Relaxed structures: Ia-3 Gd2O3(110) on Ia-3 Y2O3(110)

1 cell of Gd2O3(110) on 1 of Y2O3(110), with [1-1-1] along [1-1-1]; the film is strained by −1.2% and −1.2% in the plane and +1.1% along its normal. The learned potential PET-MAD placed the film on the substrate, for up to three pairs of terminations. DFT then relaxed up to 6 Å on each side of the interface, with the rest of the substrate held and the rest of the film rigid, and the same atoms of each slab alone.

The strained slab of Ia-3 Gd2O3(110) alone (40 Gd and 60 O atoms), relaxed in r2SCAN+rVV10:
100
Lattice="9.167 0 0 -3.0557 8.6428 0 0 0 30.72" pbc="T T F"
O 6.51 3.061 6.574
O -0.48 5.379 6.633
O 4.035 5.694 6.563
Gd -1.234 7.459 6.571
O 0.76 0.759 6.79
Gd 7.823 1.371 6.827
Gd 1.762 5.725 6.792
O 0.804 7.884 6.908
Gd 4.385 3.512 7.003
O 2.123 3.603 6.978
O 6.941 0.032 8.249
Gd 7.479 4.462 8.225
O -2.271 6.772 8.36
O 3.818 1.892 8.524
Gd 1.571 2.138 8.491
O -0.732 2.441 8.627
Gd 4.596 6.52 8.562
O 5.246 4.367 8.882
O 2.324 6.267 8.857
Gd 1.695 8.544 8.861
Gd 7.848 0.959 10.289
O 2.19 3.494 10.342
O -0.874 5.078 10.322
O 0.995 0.866 10.431
Gd 4.379 2.991 10.511
Gd -1.723 7.282 10.519
O 0.477 7.718 10.598
O 5.631 1.103 10.685
O 5.094 7.397 10.659
Gd 1.327 5.525 10.752
O 5.387 4.243 12.099
O 8.165 2.093 12.192
Gd 1.331 2.297 12.177
O 2.574 6.621 12.335
Gd 4.584 0.006 12.421
Gd -1.527 4.326 12.42
O 3.538 2.033 12.508
O -2.052 6.559 12.649
O 0.723 4.41 12.741
Gd 4.781 6.354 12.664
Gd 4.78 3.106 14.089
O 0.994 1.283 14.187
O 0.477 7.565 14.172
O 5.622 0.935 14.253
Gd 7.835 1.362 14.334
Gd 1.715 5.674 14.335
O 5.115 7.775 14.415
O 6.986 3.53 14.483
O 3.912 5.135 14.498
Gd -1.726 7.704 14.58
O 0.856 4.316 15.928
Gd 4.395 0.148 16.005
O 3.81 2.415 16.021
Gd 1.529 2.164 16.249
O 6.841 6.177 16.163
Gd 4.581 6.487 16.25
O 2.322 6.797 16.338
O 8.414 1.916 16.477
Gd -1.337 4.183 16.492
O 2.2 0.015 16.57
Gd 1.724 5.268 17.919
O 5.238 0.802 18.016
O 5.254 7.84 17.999
O 4.051 5.199 18.083
Gd 4.388 2.97 18.164
O 6.603 3.396 18.245
Gd -1.716 7.3 18.163
O 2.061 3.047 18.311
O -0.476 5.408 18.327
Gd 7.444 1.228 18.41
O -0.738 8.575 19.699
O 2.057 6.436 19.788
Gd 4.383 6.627 19.79
Gd 4.59 0.006 20.013
O -0.47 2.305 19.962
Gd 7.636 4.321 20.021
O 6.581 6.344 20.095
Gd 1.735 2.017 20.243
O 4.055 2.213 20.286
O 6.846 0.111 20.362
O 4.028 5.543 21.733
Gd -1.362 7.39 21.677
O 6.58 3.248 21.776
O -0.486 5.268 21.78
Gd 1.706 5.655 21.921
Gd 7.83 1.385 22.003
O 2.072 3.424 22.032
O 0.862 7.833 22.017
O 0.863 0.816 22.078
Gd 4.389 3.305 22.308
O 3.851 8.626 23.414
Gd 7.353 4.477 23.476
O 6.777 6.684 23.452
Gd 1.508 2.123 23.626
Gd 4.573 6.422 23.652
O 3.67 1.667 23.754
O -0.535 2.725 23.801
Gd 1.803 8.435 23.835
O 5.257 4.387 24.02
O 2.287 6.313 23.957

The interface (40 Gd, 120 O and 40 Y atoms), relaxed in r2SCAN+rVV10:
200
Lattice="9.167 0 0 -3.0557 8.6428 0 0 0 50.4" pbc="T T F"
O 3.828 2.338 7.239
O 0.858 4.26 7.176
Y 4.315 0.217 7.365
O 6.652 5.924 7.394
O 2.449 6.985 7.437
Y 1.542 2.227 7.544
Y 4.61 6.529 7.571
O -0.659 1.963 7.746
Y -1.24 4.171 7.718
O 2.268 0.02 7.783
Y 1.724 5.346 8.885
O 5.252 7.834 9.12
O 5.252 0.819 9.184
O 4.039 5.229 9.162
Y -1.715 7.266 9.195
Y 4.409 2.998 9.275
O 6.603 3.384 9.417
O -0.465 5.402 9.418
Y 7.477 1.26 9.522
O 2.087 3.108 9.462
O -0.732 8.544 10.832
O 2.057 6.441 10.907
Y 4.379 6.633 10.952
O -0.462 2.312 11.098
Y 4.58 0.002 11.185
Y -1.515 4.332 11.17
O 6.586 6.342 11.233
Y 1.736 2.026 11.402
O 4.054 2.213 11.403
O 6.852 0.077 11.494
Y -1.329 7.422 12.792
O 6.584 3.242 12.871
O 4.05 5.587 12.88
Y 7.838 1.361 13.035
O -0.473 5.26 12.952
Y 1.726 5.683 13.035
O 2.061 3.468 13.117
O 0.862 0.806 13.199
O 0.861 7.841 13.19
Y 4.385 3.381 13.278
O 3.917 8.638 14.587
Y 7.441 4.462 14.663
O -2.329 6.713 14.668
O 3.783 1.839 14.825
Y 1.528 2.161 14.906
Y 4.583 6.482 14.906
O -0.727 2.482 14.988
O 2.329 6.251 15.144
Y 1.726 8.502 15.149
O 5.25 4.326 15.226
Y 7.838 0.94 16.534
O 2.194 3.515 16.614
O -0.862 5.123 16.622
O 0.994 0.853 16.695
Y 4.385 2.96 16.777
Y -1.726 7.282 16.777
O 5.638 1.08 16.941
O 5.117 7.377 16.933
O 0.473 7.704 16.86
Y 1.329 5.542 17.021
O 5.385 4.231 18.329
O 8.173 2.119 18.411
Y 1.329 2.301 18.405
Y 4.583 0 18.649
Y -1.528 4.321 18.649
O 2.583 6.624 18.567
O 3.529 2.018 18.73
Y 4.782 6.342 18.892
O -2.061 6.524 18.887
O 0.727 4.412 18.968
Y 4.781 3.101 20.273
O 5.638 0.938 20.435
O 0.994 1.262 20.363
O 0.473 7.561 20.354
Y 7.837 1.361 20.517
Y 1.726 5.683 20.517
O 5.116 7.79 20.598
O 6.97 3.52 20.673
O 3.915 5.128 20.682
Y -1.727 7.702 20.761
Y 4.385 0.141 22.141
O 3.779 2.39 22.147
O 0.856 4.316 22.065
O 6.837 6.163 22.306
Y 1.526 2.161 22.386
Y 4.584 6.485 22.385
O 2.328 6.806 22.472
O 8.439 1.928 22.626
Y -1.332 4.183 22.63
O 2.198 0.006 22.713
Y 1.722 5.261 24.009
O 5.257 0.802 24.095
O 5.257 7.837 24.092
Y 4.384 2.96 24.25
O 4.046 5.17 24.16
O 6.58 3.379 24.331
Y -1.725 7.287 24.262
O 2.058 3.065 24.406
O -0.473 5.412 24.416
Y 7.443 1.215 24.501
O -0.749 8.559 25.83
O 2.044 6.402 25.918
Gd 4.386 6.602 25.904
O -0.493 2.275 26.056
Gd 1.521 8.64 26.141
Gd 7.639 4.314 26.154
O 6.599 6.348 26.226
Gd 1.718 2.034 26.399
O 4.069 2.234 26.371
O 6.841 0.075 26.464
Gd -1.343 7.425 27.815
O 6.603 3.236 27.907
O 4.075 5.586 27.92
O -0.484 5.25 27.985
Gd 7.822 1.337 28.067
Gd 1.727 5.682 28.064
O 0.85 0.82 28.234
O 2.056 3.452 28.153
O 0.857 7.863 28.212
Gd 4.393 3.365 28.316
Gd 7.457 4.458 29.735
O 3.894 8.632 29.663
O -2.311 6.737 29.755
O 3.785 1.85 29.901
Gd 1.521 2.159 29.984
Gd 4.582 6.472 29.984
O -0.743 2.457 30.075
O 2.301 6.218 30.209
Gd 1.705 8.494 30.23
O 5.267 4.312 30.306
Gd 7.829 0.932 31.655
O 2.191 3.504 31.735
O 0.989 0.863 31.819
O -0.88 5.109 31.752
Gd 4.388 2.964 31.899
Gd -1.73 7.277 31.9
O 5.11 7.354 32.048
O 0.485 7.703 31.981
O 5.628 1.072 32.063
Gd 1.325 5.535 32.146
O 5.381 4.228 33.493
O 8.158 2.079 33.586
Gd 1.324 2.283 33.571
O 2.567 6.606 33.729
Gd 7.633 4.311 33.813
Gd 1.522 8.634 33.814
O 3.532 2.018 33.901
O -2.059 6.544 34.042
O 0.717 4.395 34.135
Gd 4.775 6.339 34.057
Gd 4.773 3.092 35.483
O 5.615 0.921 35.647
O 0.987 1.268 35.581
O 0.471 7.551 35.566
Gd 7.828 1.347 35.728
Gd 1.708 5.659 35.729
O 5.108 7.76 35.809
O 6.979 3.516 35.877
O 3.906 5.12 35.892
Gd -1.733 7.689 35.974
O 0.849 4.301 37.321
Gd 4.388 0.134 37.399
O 3.803 2.401 37.415
Gd 1.522 2.15 37.643
O 6.835 6.163 37.556
Gd 4.574 6.473 37.644
O 2.315 6.782 37.732
O 8.407 1.902 37.87
Gd -1.343 4.169 37.885
O 2.193 0 37.964
O 5.269 0.792 39.349
Gd 1.703 5.235 39.266
O 5.251 7.839 39.33
O 4.054 5.161 39.418
Gd 4.379 2.955 39.495
Gd -1.714 7.264 39.503
O 6.577 3.372 39.592
Gd 7.431 1.226 39.72
O 2.033 3.017 39.69
O -0.494 5.376 39.666
O 2.084 6.454 41.09
Gd 4.419 6.615 41.133
O -0.69 8.535 41.085
O -0.501 2.299 41.329
Gd 4.603 0.003 41.422
O 6.595 6.359 41.449
Gd 7.603 4.347 41.486
O 4.063 2.222 41.61
O 6.863 0.078 41.737
Gd 1.708 2.023 41.738
Gd -1.203 7.445 42.94
O -0.388 5.359 42.967
O 4.057 5.554 43.026
Gd 7.858 1.364 43.101
Gd 1.723 5.701 43.115
O 6.539 3.105 43.152
O 0.684 0.623 43.348
O 2.179 3.492 43.277
Gd 4.369 3.504 43.316
O 0.953 7.805 43.367

The strained slab of Ia-3 Gd2O3(110) alone (40 Gd and 60 O atoms), relaxed in r2SCAN+rVV10:
100
Lattice="9.167 0 0 -3.0557 8.6428 0 0 0 30.72" pbc="T T F"
O 2.082 6.379 6.622
O -0.69 8.583 6.556
Gd 4.286 6.613 6.719
O -0.343 2.509 6.781
O 6.468 6.193 6.844
Gd 1.473 8.611 6.922
Gd 7.595 4.272 6.968
Gd 1.759 1.966 7.119
O 4.074 2.162 7.133
O 3.803 8.601 7.223
Gd -1.418 7.404 8.311
Gd 7.851 1.34 8.645
O 6.606 3.245 8.562
O -0.538 5.241 8.59
O 4.043 5.597 8.603
Gd 1.697 5.654 8.708
O 0.875 0.822 8.85
O 2.064 3.446 8.857
O 0.824 7.831 8.873
Gd 4.365 3.338 8.974
O 6.961 0.007 10.316
Gd 7.446 4.472 10.422
O -2.312 6.746 10.39
O 3.785 1.842 10.572
Gd 1.518 2.148 10.653
O -0.738 2.463 10.713
Gd 4.581 6.489 10.655
O 2.296 6.222 10.865
Gd 1.71 8.491 10.883
O 5.279 4.319 10.971
Gd 7.83 0.937 12.312
O 2.192 3.51 12.393
O -0.879 5.114 12.409
O 0.99 0.869 12.476
Gd 4.389 2.97 12.556
Gd -1.729 7.283 12.557
O 0.486 7.708 12.638
O 5.629 1.077 12.72
O 5.111 7.359 12.705
Gd 1.326 5.54 12.803
O 5.381 4.234 14.15
O 8.159 2.084 14.243
Gd 1.325 2.288 14.228
O 2.568 6.612 14.386
Gd 7.634 4.317 14.47
Gd 1.523 8.64 14.471
O 3.532 2.024 14.558
Gd 4.775 6.345 14.714
O -2.058 6.55 14.699
O 0.717 4.401 14.792
Gd 4.774 3.097 16.14
O 0.988 1.274 16.238
O 0.471 7.556 16.223
O 5.616 0.926 16.304
Gd 7.829 1.353 16.385
Gd 1.709 5.665 16.386
O 6.98 3.521 16.534
O 3.906 5.126 16.549
O 5.109 7.766 16.466
Gd -1.732 7.695 16.631
O 0.85 4.307 17.978
Gd 4.389 0.139 18.056
O 3.804 2.406 18.072
O 6.835 6.168 18.213
Gd 1.523 2.155 18.3
Gd 4.575 6.478 18.301
O 2.316 6.788 18.389
O 8.408 1.907 18.527
Gd -1.343 4.174 18.542
O 2.194 0.006 18.621
Gd 1.704 5.24 19.923
O 5.27 0.798 20.006
O 5.252 7.844 19.987
O 4.055 5.167 20.075
Gd 4.38 2.96 20.152
O 6.578 3.377 20.249
Gd -1.713 7.27 20.16
O 2.034 3.023 20.346
O -0.493 5.381 20.323
Gd 7.432 1.231 20.377
O 2.085 6.46 21.747
O -0.689 8.54 21.742
Gd 4.42 6.62 21.79
O -0.5 2.304 21.986
Gd 4.604 0.009 22.079
Gd 7.604 4.352 22.143
O 6.596 6.365 22.106
O 4.064 2.227 22.267
O 6.864 0.084 22.394
Gd 1.708 2.028 22.395
O -0.387 5.364 23.624
Gd -1.202 7.451 23.597
O 4.058 5.559 23.683
Gd 7.859 1.37 23.758
O 6.54 3.111 23.809
Gd 1.724 5.706 23.772
O 2.18 3.498 23.934
O 0.684 0.629 24.005
Gd 4.37 3.509 23.973
O 0.954 7.811 24.023

The interface (40 Gd, 120 O and 40 Y atoms), relaxed in r2SCAN+rVV10:
200
Lattice="9.167 0 0 -3.0557 8.6428 0 0 0 50.4" pbc="T T F"
O 5.155 0.825 7.25
Y 1.737 5.123 7.297
O 3.927 5.138 7.337
O 5.423 8.007 7.263
Y 4.38 2.929 7.498
O -0.431 5.522 7.459
Y -1.753 7.263 7.511
O 2.05 3.072 7.583
O 6.492 3.27 7.645
Y 7.308 1.183 7.671
Y 4.395 6.605 8.875
O -0.757 8.548 8.875
O 2.039 6.404 9.006
Y -1.496 4.283 9.126
O -0.489 2.272 9.16
Y 1.501 8.625 9.193
O 6.604 6.33 9.282
O 6.793 0.095 9.529
Y 1.686 2.013 9.478
O 4.019 2.173 9.521
O 6.594 3.25 10.94
O 4.067 5.609 10.919
Y -1.328 7.403 10.892
O -0.473 5.261 11.023
Y 7.82 1.367 11.103
Y 1.728 5.679 11.122
O 2.052 3.471 11.189
O 0.85 0.788 11.278
Y 4.398 3.394 11.343
O 0.835 7.836 11.264
Y 7.441 4.462 12.729
O -2.329 6.713 12.734
O 3.917 8.638 12.652
O 3.783 1.839 12.89
Y 1.528 2.161 12.972
Y 4.583 6.482 12.972
O -0.727 2.482 13.053
O 2.329 6.251 13.21
Y 1.726 8.502 13.215
O 5.25 4.326 13.291
Y 7.838 0.94 14.6
O 2.194 3.515 14.679
O -0.862 5.123 14.687
O 0.994 0.853 14.76
Y 4.385 2.96 14.843
Y -1.726 7.282 14.843
O 0.473 7.704 14.925
O 5.638 1.08 15.007
O 5.117 7.377 14.998
Y 1.329 5.542 15.086
O 5.385 4.231 16.395
O 8.173 2.119 16.476
Y 1.329 2.301 16.471
O 2.583 6.624 16.633
Y 4.583 0 16.714
Y -1.528 4.321 16.714
O 3.529 2.018 16.796
O 0.727 4.412 17.033
Y 4.782 6.342 16.957
O -2.061 6.524 16.952
Y 4.782 3.101 18.342
O 0.994 1.265 18.43
O 0.473 7.563 18.422
O 5.638 0.939 18.503
Y 7.838 1.361 18.585
Y 1.726 5.683 18.585
O 6.973 3.52 18.741
O 3.917 5.128 18.749
O 5.117 7.789 18.668
Y -1.726 7.703 18.828
O 0.856 4.327 20.132
Y 4.382 0.137 20.215
O 3.757 2.378 20.185
O 6.853 6.168 20.382
Y 1.511 2.166 20.455
Y 4.594 6.493 20.455
O 2.329 6.809 20.535
O 8.436 1.926 20.672
Y -1.334 4.183 20.693
O 2.197 0.011 20.828
Y 1.705 5.272 22.073
O 5.261 0.8 22.173
O 4.011 5.183 22.222
O 5.298 7.809 22.154
Y 4.367 2.98 22.253
O 6.568 3.391 22.38
Y -1.699 7.263 22.376
Y 7.468 1.2 22.546
O 1.994 3.068 22.474
O -0.473 5.401 22.485
O -0.489 2.305 24.032
O 2.01 6.434 24.044
Y 4.395 6.545 23.952
O -0.642 8.42 24.091
Y 4.672 0.09 24.222
O 3.941 2.231 24.229
Y 7.649 4.285 24.171
O 6.556 6.285 24.292
Y 1.637 1.872 24.405
O 3.853 8.617 24.406
O 6.669 3.238 25.846
Gd 1.749 5.248 25.932
O 4.059 5.351 25.881
O -0.478 5.273 26.025
Gd -1.521 7.379 26.007
O 0.521 0.686 26.094
Gd 7.499 1.154 26.205
Gd 4.499 3.066 26.206
O 5.069 0.851 26.346
O 2.127 3.084 26.259
Gd 7.452 4.318 27.737
O -0.447 8.474 27.806
O 2.06 6.19 27.859
O 6.647 6.487 27.874
Gd 1.338 1.724 27.976
Gd 4.436 6.12 28.002
O 8.34 2.304 28.137
O 4.092 8.335 28.056
O 5.261 3.931 28.208
Gd 1.763 8.415 28.267
O 2.24 3.128 29.552
Gd -1.312 7.296 29.642
O -0.721 5.024 29.677
O 5.405 1.287 29.842
Gd 7.666 0.969 29.889
Gd 1.549 5.285 29.926
O 0.767 0.659 29.988
O 3.82 5.567 30.141
Gd 4.419 3.282 30.178
O 0.864 7.444 30.245
Gd 1.36 2.192 31.58
O 8.2 2.261 31.744
O -2.153 6.658 31.677
O 3.942 8.262 31.66
Gd 4.801 0.16 31.824
Gd -1.303 4.489 31.825
O 5.649 4.064 31.906
O 3.561 2.052 31.988
O 1.024 4.412 31.973
Gd 4.808 6.232 32.07
O 0.753 7.538 33.417
Gd 7.865 0.841 33.495
O 1.031 1.045 33.511
Gd 4.612 3.132 33.739
O 3.567 5.16 33.654
Gd -1.499 7.455 33.738
O 5.658 1.105 33.826
O -0.974 5.222 33.967
Gd 1.359 5.427 33.982
O 5.417 7.371 34.06
Gd 4.416 0.032 35.407
O 8.202 1.855 35.506
O 5.663 4.216 35.49
O 3.574 2.203 35.572
Gd 1.361 1.776 35.653
O 1.025 4.006 35.734
Gd 4.425 6.107 35.654
O 2.228 6.646 35.817
O -0.846 8.251 35.801
Gd -1.301 4.077 35.899
O 5.284 7.465 37.246
O 5.386 0.723 37.34
Gd 4.801 2.99 37.324
O -0.701 5.604 37.481
Gd 7.667 0.974 37.568
Gd 1.559 5.294 37.569
O 3.819 4.984 37.657
O 0.782 1.222 37.795
Gd -1.69 7.598 37.81
O 6.996 3.123 37.889
Gd 4.43 6.532 39.19
O 3.92 2.332 39.274
O 0.882 3.927 39.255
O 2.08 6.605 39.343
Gd 4.81 0.169 39.42
Gd -1.319 4.502 39.428
O -0.444 8.395 39.517
O 7.156 0.107 39.614
Gd 1.759 1.898 39.645
O 6.628 6.39 39.591
O 6.823 3.232 41.01
O 4.049 5.312 41.015
Gd 1.715 5.152 41.058
O 0.523 0.825 41.254
Gd 4.587 3.12 41.346
O -0.462 5.407 41.374
Gd -1.469 7.42 41.411
O 5.127 0.902 41.535
Gd 7.482 1.101 41.663
O 2.326 3.045 41.662
Gd 7.337 4.321 42.865
O 6.522 6.408 42.892
Gd 1.331 1.759 43.026
Gd 4.41 6.066 43.04
O 2.077 6.213 42.951
O 2.651 0.019 43.077
Gd 1.765 8.263 43.241
O 3.955 8.274 43.202
O -0.661 2.5 43.273
O 5.181 3.961 43.291
